Relaxed point defects in Hf4ZrC5 (I4/m)

Each is one defect in a periodic cell, named by the atoms that it adds and removes. Nearby atoms may have rearranged, and its site needn't be the most stable one. Unless it was free, the lattice is the bulk crystal's, which may come from another functional.

Sc in place of one C atom (C39Hf32ScZr8), relaxed in r2SCAN:
80
Lattice="-7.3598 7.3598 0 7.3598 0 9.3088 14.7197 14.7197 18.6176" pbc="T T T"
C -1.367 4.444 2.232
Hf -5.128 8.082 2.334
C -2.204 6.608 4.644
Hf -2.921 8.816 4.644
Hf 1.506 2.88 4.69
C 0.783 5.124 4.734
Zr 0.018 7.379 4.681
Zr 3.65 3.641 6.918
C 4.428 1.439 6.961
Hf 0.753 5.162 7.011
C 2.955 5.907 6.988
C 0.01 7.353 6.965
Hf 2.245 8.087 6.966
Hf -0.723 9.552 6.974
C -1.453 11.753 6.977
Hf 5.545 4.171 9.21
C 6.615 2.191 9.287
Hf 2.925 5.897 9.304
C 5.236 6.565 9.309
Zr 0.012 7.356 9.308
C 2.235 8.119 9.304
Hf 4.409 8.856 9.298
Hf 1.515 10.21 9.298
Sc 7.343 5.536 9.83
Hf 5.158 6.621 11.629
C 7.396 7.275 11.552
C 4.444 8.812 11.626
Zr 3.708 11.035 11.634
C 5.923 11.771 11.636
Hf 2.215 15.424 11.616
C 8.848 2.932 11.652
Hf 6.62 9.608 11.66
C 2.964 13.248 11.659
Hf 8.242 5.084 12.016
C 6.644 9.562 13.938
Hf 8.845 10.273 13.945
Hf 10.381 5.903 14.018
C 9.597 8.1 13.967
C 3.71 11.028 13.968
Hf 5.897 11.777 13.952
C 8.117 12.494 13.98
C 5.163 13.974 13.961
Hf 4.436 16.189 13.952
Hf 8.13 12.493 16.166
Hf 6.609 16.98 16.219
Hf 12.561 6.609 16.317
C 11.793 8.822 16.286
C 8.829 10.304 16.287
Zr 11.038 11.04 16.291
C 10.301 13.254 16.286
C 7.377 14.731 16.283
Hf 9.59 15.438 16.273
C 5.911 19.148 16.268
Zr 7.35 15.137 18.521
C 13.961 9.684 18.597
C 11.044 11.039 18.613
Hf 13.256 11.817 18.612
Hf 10.401 13.26 18.607
C 12.481 13.969 18.613
C 9.592 15.484 18.602
Hf 11.761 16.122 18.608
Hf 8.831 17.714 18.606
C 10.957 18.356 18.598
C 8.117 19.877 18.622
C 16.196 10.305 20.944
Hf 15.469 12.516 20.936
C 14.731 14.718 20.941
C 11.788 16.17 20.94
Hf 14.009 16.942 20.918
C 10.314 20.62 20.939
Hf 12.538 13.992 20.958
Zr 11.012 18.367 20.968
Hf 17.69 13.243 23.249
Zr 14.732 14.722 23.249
C 11.066 18.398 23.248
C 16.959 15.45 23.258
C 13.99 16.94 23.266
Hf 13.235 19.132 23.292
Hf 19.892 13.984 25.575
C 16.187 17.666 25.586

Ca in place of one Hf atom (C40CaHf31Zr8), relaxed in r2SCAN:
80
Lattice="-7.3598 7.3598 0 7.3598 0 9.3088 14.7197 14.7197 18.6176" pbc="T T T"
C -1.454 4.421 2.325
Hf -5.15 8.101 2.327
Hf 1.47 2.942 4.667
C 0.742 5.146 4.663
C -2.221 6.618 4.655
Hf -2.941 8.832 4.658
C -3.672 11.039 4.661
C 4.412 1.453 6.973
Zr 3.681 3.679 6.98
Hf 0.738 5.152 6.98
C 2.945 5.892 6.973
C 0 7.366 6.984
Hf 2.21 8.101 6.982
Hf -0.734 9.57 6.982
C -1.454 11.781 6.984
C 6.521 2.192 9.309
Hf 5.894 4.413 9.309
Hf 2.951 5.877 9.309
C 5.14 6.617 9.309
Zr 0.006 7.367 9.309
C 2.254 8.005 9.309
Hf 4.414 8.834 9.309
Ca 1.472 10.3 9.309
C 0.713 12.594 9.309
Hf 8.098 5.147 11.635
Hf 5.151 6.621 11.638
C 7.353 7.368 11.643
C 4.416 8.818 11.633
Hf 6.62 9.57 11.638
Zr 3.674 11.039 11.633
C 5.909 11.787 11.644
C 2.938 13.256 11.633
Hf 2.208 15.457 11.638
C 8.817 2.938 11.742
Hf 10.3 5.89 13.966
Zr 7.361 7.358 13.96
C 9.58 8.093 13.955
C 6.611 9.581 13.954
Hf 8.83 10.302 13.95
Hf 5.887 11.776 13.958
C 8.102 12.506 13.955
C 5.139 13.978 13.963
Zr 7.361 14.718 13.967
Hf 4.419 16.191 13.96
C 8.817 10.298 16.185
Hf 12.511 6.621 16.289
C 11.776 8.818 16.293
Zr 11.034 11.039 16.294
Hf 8.098 12.506 16.291
C 10.298 13.256 16.293
C 7.353 14.728 16.283
Hf 9.568 15.457 16.288
Hf 6.62 16.93 16.289
C 5.909 19.147 16.283
Zr 14.711 7.371 18.618
C 13.981 9.588 18.618
C 11.14 11.07 18.618
Hf 13.261 11.787 18.618
Hf 10.297 13.246 18.618
C 12.5 13.98 18.618
C 9.574 15.462 18.618
Hf 11.766 16.182 18.618
Hf 8.831 17.662 18.618
C 11.037 18.392 18.618
C 8.109 19.858 18.618
C 16.178 10.299 20.935
Hf 15.458 12.512 20.946
Hf 12.51 13.982 20.946
C 14.72 14.726 20.943
Hf 13.985 16.929 20.944
Zr 11.041 18.399 20.947
C 11.772 16.172 20.953
C 10.305 20.612 20.953
Hf 17.66 13.25 23.269
C 16.94 15.453 23.28
C 13.97 16.941 23.281
C 11.048 18.399 23.266
Hf 13.247 19.136 23.277
Hf 19.87 13.982 25.598
C 16.178 17.659 25.609

Ca in place of one Zr atom (C40CaHf32Zr7), relaxed in r2SCAN:
80
Lattice="-7.3598 7.3598 0 7.3598 0 9.3088 14.7197 14.7197 18.6176" pbc="T T T"
C -1.462 4.431 2.335
Hf -5.154 8.099 2.325
C 0.743 5.134 4.649
C -2.224 6.621 4.649
Hf 1.472 2.945 4.659
Hf -2.94 8.831 4.652
C 0.003 7.361 6.893
C 4.429 1.46 6.985
Zr 3.683 3.682 6.982
Hf 0.74 5.159 6.986
C 2.937 5.903 6.985
Hf 2.206 8.099 6.986
Hf -0.735 9.565 6.986
C -1.462 11.79 6.976
C 6.596 2.305 9.31
C 3.683 3.682 9.31
Hf 5.885 4.428 9.31
Hf 2.937 5.898 9.31
C 5.143 6.626 9.31
Ca 0.003 7.362 9.31
C 2.306 8.128 9.31
Hf 4.43 8.84 9.31
Hf 1.467 10.296 9.31
C 0.738 12.502 9.31
C 8.821 2.935 11.634
Hf 8.101 5.151 11.638
Hf 5.153 6.624 11.638
C 7.363 7.362 11.628
C 4.432 8.826 11.644
Hf 6.625 9.572 11.638
Zr 3.683 11.042 11.638
C 5.904 11.788 11.634
C 2.934 13.257 11.644
Hf 2.214 15.459 11.638
Hf 10.306 5.892 13.961
Zr 7.363 7.362 13.956
C 9.59 8.102 13.958
C 6.623 9.589 13.958
Hf 8.832 10.305 13.961
C 3.683 11.041 13.964
Hf 5.894 11.778 13.968
C 8.103 12.494 13.971
C 5.136 13.981 13.971
Zr 7.363 14.721 13.973
Hf 4.42 16.191 13.968
Hf 12.512 6.624 16.29
C 11.792 8.826 16.285
C 8.821 10.295 16.294
Zr 11.043 11.042 16.291
Hf 8.101 12.511 16.29
C 10.294 13.257 16.285
C 7.363 14.721 16.301
Hf 9.574 15.459 16.29
Hf 6.625 16.932 16.29
C 5.904 19.147 16.294
C 13.987 9.581 18.619
C 11.043 11.041 18.619
Hf 13.259 11.788 18.619
Hf 10.296 13.243 18.619
C 12.42 13.955 18.619
Zr 7.363 14.722 18.619
C 9.582 15.457 18.619
Hf 11.789 16.185 18.619
Hf 8.842 17.655 18.619
C 8.129 19.778 18.619
Hf 15.46 12.518 20.942
Hf 12.52 13.984 20.942
C 11.789 16.18 20.943
Hf 13.985 16.924 20.942
Zr 11.043 18.401 20.947
C 10.297 20.623 20.943
C 16.188 10.293 20.953
C 14.723 14.721 21.035
Hf 17.666 13.252 23.277
C 16.95 15.462 23.28
C 13.982 16.949 23.279
C 11.043 18.401 23.273
Hf 13.254 19.138 23.27
Hf 19.88 13.984 25.604
C 16.188 17.652 25.593

Ca in place of one C atom (C39CaHf32Zr8, net moment 0.8 μB), relaxed in r2SCAN:
80
Lattice="-7.3598 7.3598 0 7.3598 0 9.3088 14.7197 14.7197 18.6176" pbc="T T T"
C -1.475 4.437 2.328
Hf -4.701 8.289 2.328
Hf 1.458 2.919 4.628
C 0.741 5.139 4.659
C -2.219 6.616 4.654
Hf -2.887 8.866 4.704
Hf 0.734 5.123 6.948
C 4.402 1.46 6.966
Zr 3.668 3.685 6.984
C 2.927 5.906 6.981
C -0.019 7.361 6.961
Hf 2.227 8.099 6.964
Hf -0.747 9.61 6.956
C -1.466 11.778 6.997
Zr -0.065 7.363 9.034
C 6.611 2.203 9.327
Hf 5.858 4.446 9.284
Hf 2.904 5.908 9.343
C 5.141 6.616 9.311
Zr 7.362 7.352 9.328
Hf 4.472 8.866 9.261
Hf 1.458 10.278 9.338
C 0.741 12.499 9.306
C 2.184 8.097 9.373
C 8.802 2.886 11.637
Hf 8.097 5.165 11.637
Hf 5.203 6.621 11.637
C 7.365 7.343 11.637
C 4.567 8.868 11.637
Hf 6.659 9.532 11.637
Zr 3.714 11.09 11.637
C 5.913 11.786 11.637
C 2.937 13.259 11.637
Hf 2.194 15.439 11.637
Zr 7.362 7.352 13.946
C 8.083 12.531 13.921
Hf 10.275 5.871 13.99
C 9.572 8.104 13.978
C 6.62 9.576 13.976
Hf 8.849 10.264 14.007
C 3.684 11.046 13.967
C 11.03 11.043 13.965
Hf 5.888 11.8 13.955
C 5.134 13.984 13.967
Hf 4.413 16.192 13.958
Zr 7.295 14.722 14.24
Hf 12.459 6.617 16.331
C 11.762 8.82 16.308
C 8.808 10.305 16.284
Zr 11.028 11.044 16.291
Hf 8.094 12.483 16.327
C 10.287 13.266 16.293
C 7.341 14.721 16.313
Hf 9.587 15.459 16.311
Hf 6.613 16.97 16.319
C 5.894 19.138 16.278
C 13.98 9.576 18.607
C 11.043 11.046 18.616
Hf 13.248 11.8 18.628
Hf 10.275 13.231 18.593
C 12.494 13.984 18.616
C 9.572 15.464 18.605
Hf 11.773 16.192 18.625
Hf 8.849 17.624 18.576
C 11.03 18.403 18.618
C 8.083 19.891 18.662
C 16.204 10.233 20.946
Hf 15.503 12.159 20.946
Hf 12.321 13.955 20.946
Ca 15.223 14.686 20.946
C 11.77 16.184 20.946
Hf 13.865 17.148 20.946
Zr 11.03 18.397 20.946
C 10.228 20.679 20.946
Hf 17.624 13.268 23.24
C 16.904 15.457 23.21
C 13.971 16.923 23.256
Hf 13.217 19.165 23.299
Hf 19.819 13.977 25.561
C 16.168 17.665 25.607

Mo in place of one Hf atom (C40Hf31MoZr8), relaxed in r2SCAN:
80
Lattice="-7.3598 7.3598 0 7.3598 0 9.3088 14.7197 14.7197 18.6176" pbc="T T T"
C -1.448 4.419 2.32
Hf -5.15 8.106 2.321
Hf 1.474 2.943 4.645
C 0.744 5.139 4.651
C -2.218 6.621 4.656
Hf -2.937 8.832 4.656
C 4.427 1.463 6.983
Zr 3.681 3.683 6.98
Hf 0.739 5.15 6.981
C 2.94 5.905 6.983
C 0.007 7.37 6.991
Hf 2.21 8.106 6.989
Hf -0.729 9.574 6.989
C -1.448 11.779 6.991
C 6.674 2.241 9.31
C 3.686 3.685 9.31
Hf 5.896 4.416 9.31
Hf 2.94 5.898 9.31
C 5.142 6.62 9.31
Zr 0.006 7.37 9.31
C 2.207 8.155 9.31
Hf 4.415 8.832 9.31
Mo 1.478 10.317 9.31
C 3.623 11.023 9.31
C 0.766 12.438 9.31
Zr 0.008 14.712 9.31
C 8.823 2.942 11.582
Hf 8.103 5.147 11.634
Hf 5.154 6.623 11.638
C 7.365 7.358 11.637
C 4.417 8.824 11.629
Hf 6.626 9.568 11.639
Zr 3.675 11.039 11.631
C 5.901 11.781 11.636
C 2.939 13.256 11.629
Hf 2.214 15.461 11.639
Hf 10.305 5.892 13.966
Zr 7.363 7.36 13.964
C 9.584 8.104 13.969
C 6.623 9.582 13.969
Hf 8.833 10.303 13.974
C 3.682 11.042 13.96
C 11.041 11.042 13.969
Hf 5.891 11.779 13.963
C 8.104 12.499 13.969
C 5.142 13.98 13.964
Hf 4.422 16.192 13.963
Hf 12.514 6.623 16.291
C 11.777 8.824 16.3
C 8.823 10.302 16.346
Zr 11.035 11.039 16.297
Hf 8.103 12.506 16.295
C 10.299 13.256 16.299
C 7.365 14.718 16.292
Hf 9.574 15.461 16.289
Hf 6.626 16.928 16.29
C 5.901 19.141 16.292
C 13.979 9.577 18.619
Hf 13.246 11.775 18.619
Hf 10.306 13.248 18.619
C 12.502 13.98 18.619
C 9.588 15.46 18.619
Hf 11.789 16.197 18.619
Hf 8.833 17.663 18.619
C 8.1 19.862 18.619
C 16.182 10.3 20.95
Hf 15.458 12.51 20.947
Hf 12.514 13.983 20.947
C 14.727 14.73 20.938
C 11.787 16.183 20.946
Hf 13.991 16.933 20.939
Zr 11.04 18.403 20.949
C 10.3 20.625 20.946
Hf 17.665 13.252 23.272
Zr 14.723 14.72 23.273
C 16.944 15.464 23.268
C 13.983 16.942 23.269
Hf 13.25 19.139 23.275
Hf 19.873 13.983 25.6
C 16.182 17.66 25.597

Mo in place of one Zr atom (C40Hf32MoZr7), relaxed in r2SCAN:
80
Lattice="-7.3598 7.3598 0 7.3598 0 9.3088 14.7197 14.7197 18.6176" pbc="T T T"
C -1.453 4.419 2.327
Hf -5.156 8.096 2.319
Hf 1.474 2.945 4.656
C 0.745 5.143 4.661
C -2.216 6.62 4.661
Zr 0.003 7.362 4.672
Hf -2.94 8.832 4.655
C 4.432 1.458 6.991
Zr 3.683 3.682 6.982
Hf 0.738 5.16 6.991
C 2.934 5.906 6.992
Hf 2.204 8.096 6.992
Hf -0.732 9.563 6.991
C -1.453 11.779 6.984
C 0.003 7.361 7.055
C 6.645 2.154 9.31
C 3.683 3.682 9.31
Hf 5.899 4.409 9.31
Hf 2.937 5.894 9.31
C 5.139 6.616 9.31
C 2.158 8.081 9.31
Hf 4.41 8.826 9.31
Hf 1.472 10.296 9.31
C 0.749 12.498 9.31
C 8.819 2.932 11.628
Hf 8.103 5.155 11.639
Hf 5.156 6.622 11.639
C 7.363 7.362 11.643
C 4.42 8.818 11.636
Hf 6.623 9.569 11.639
Zr 3.683 11.042 11.638
C 5.907 11.79 11.628
C 2.946 13.265 11.636
Hf 2.21 15.461 11.639
Hf 10.306 5.891 13.964
C 9.582 8.103 13.97
C 6.622 9.581 13.97
Hf 8.834 10.305 13.964
C 3.683 11.042 13.964
Hf 5.892 11.778 13.965
C 8.105 12.502 13.959
C 5.144 13.98 13.959
Hf 4.42 16.192 13.965
Hf 12.516 6.622 16.289
C 11.78 8.818 16.293
C 8.819 10.292 16.3
Zr 11.043 11.041 16.291
Hf 8.103 12.514 16.289
C 10.306 13.265 16.293
C 7.363 14.721 16.286
Hf 9.57 15.461 16.289
Hf 6.623 16.928 16.289
C 5.907 19.15 16.3
C 13.977 9.585 18.619
C 11.043 11.042 18.619
Hf 13.254 11.786 18.619
Hf 10.316 13.257 18.619
C 12.573 14.004 18.619
Zr 7.363 14.721 18.619
Mo 14.718 14.72 18.619
C 9.587 15.467 18.619
Hf 11.788 16.191 18.619
Hf 8.827 17.674 18.619
C 8.081 19.929 18.619
C 16.179 10.304 20.945
Hf 15.458 12.52 20.938
Hf 12.521 13.987 20.938
C 14.723 14.721 20.874
C 11.792 16.177 20.937
Hf 13.988 16.923 20.938
Zr 11.043 18.401 20.946
C 10.294 20.626 20.937
Hf 17.666 13.251 23.274
Zr 14.723 14.721 23.257
C 16.942 15.463 23.268
C 13.981 16.94 23.268
C 11.043 18.401 23.273
Hf 13.252 19.138 23.273
Hf 19.881 13.987 25.608
C 16.179 17.664 25.601

Mo in place of one C atom (C39Hf32MoZr8), relaxed in r2SCAN:
80
Lattice="-7.3598 7.3598 0 7.3598 0 9.3088 14.7197 14.7197 18.6176" pbc="T T T"
C -1.373 4.461 2.24
Hf -5.127 8.086 2.337
Hf -2.945 8.849 4.642
Hf 1.471 2.941 4.666
C -2.216 6.636 4.658
Zr -0.01 7.44 4.71
C 0.754 5.172 4.755
Zr 3.626 3.663 6.914
Hf 2.249 8.068 6.917
C 4.42 1.466 6.977
Hf 0.728 5.159 7.008
C 2.933 5.906 6.967
C -0.005 7.375 6.989
Hf -0.729 9.612 6.989
C -1.483 11.791 6.952
Hf 5.493 4.446 9.178
Hf 1.749 10.008 9.169
C 6.672 2.327 9.306
Hf 2.883 5.895 9.301
C 5.105 6.641 9.292
Zr 0.001 7.363 9.305
C 2.265 8.009 9.286
Hf 4.496 8.811 9.296
Mo 7.73 4.355 9.871
C 8.802 3.029 11.551
Hf 5.172 6.64 11.63
C 4.433 8.827 11.63
Hf 6.622 9.592 11.645
Zr 3.681 11.066 11.617
C 5.909 11.793 11.631
Hf 2.227 15.492 11.643
C 7.369 7.409 11.672
C 2.97 13.298 11.66
Hf 8.176 5.337 11.993
Hf 8.842 10.314 13.949
Hf 5.891 11.79 13.941
Hf 10.366 5.922 14.002
C 9.6 8.127 13.964
C 6.626 9.607 13.966
C 3.681 11.05 13.951
C 8.11 12.51 13.98
C 5.156 13.996 13.953
Hf 4.441 16.212 13.95
C 8.859 10.288 16.249
Hf 8.113 12.513 16.21
Hf 12.527 6.643 16.262
C 11.81 8.821 16.268
Zr 11.077 11.053 16.263
C 10.296 13.262 16.291
C 7.372 14.709 16.294
Hf 9.568 15.444 16.292
Hf 6.63 16.935 16.275
C 5.914 19.147 16.278
Zr 14.718 7.393 18.625
C 13.996 9.552 18.614
C 11.109 11.03 18.593
Hf 13.26 11.789 18.612
Hf 10.368 13.266 18.619
C 12.489 13.989 18.616
C 9.586 15.455 18.618
Hf 11.755 16.19 18.608
Hf 8.801 17.654 18.614
C 10.93 18.373 18.596
C 8.09 19.872 18.625
C 16.19 10.32 20.943
Hf 15.458 12.52 20.943
Hf 12.532 14.003 20.948
C 14.727 14.738 20.942
C 11.796 16.201 20.936
Hf 13.984 16.938 20.943
Zr 11.019 18.406 20.95
C 10.296 20.638 20.943
C 16.945 15.484 23.248
C 11.07 18.424 23.246
Hf 17.688 13.262 23.257
Zr 14.734 14.737 23.257
C 13.994 16.954 23.262
Hf 13.25 19.158 23.295
Hf 19.88 14.014 25.592
C 16.172 17.658 25.583
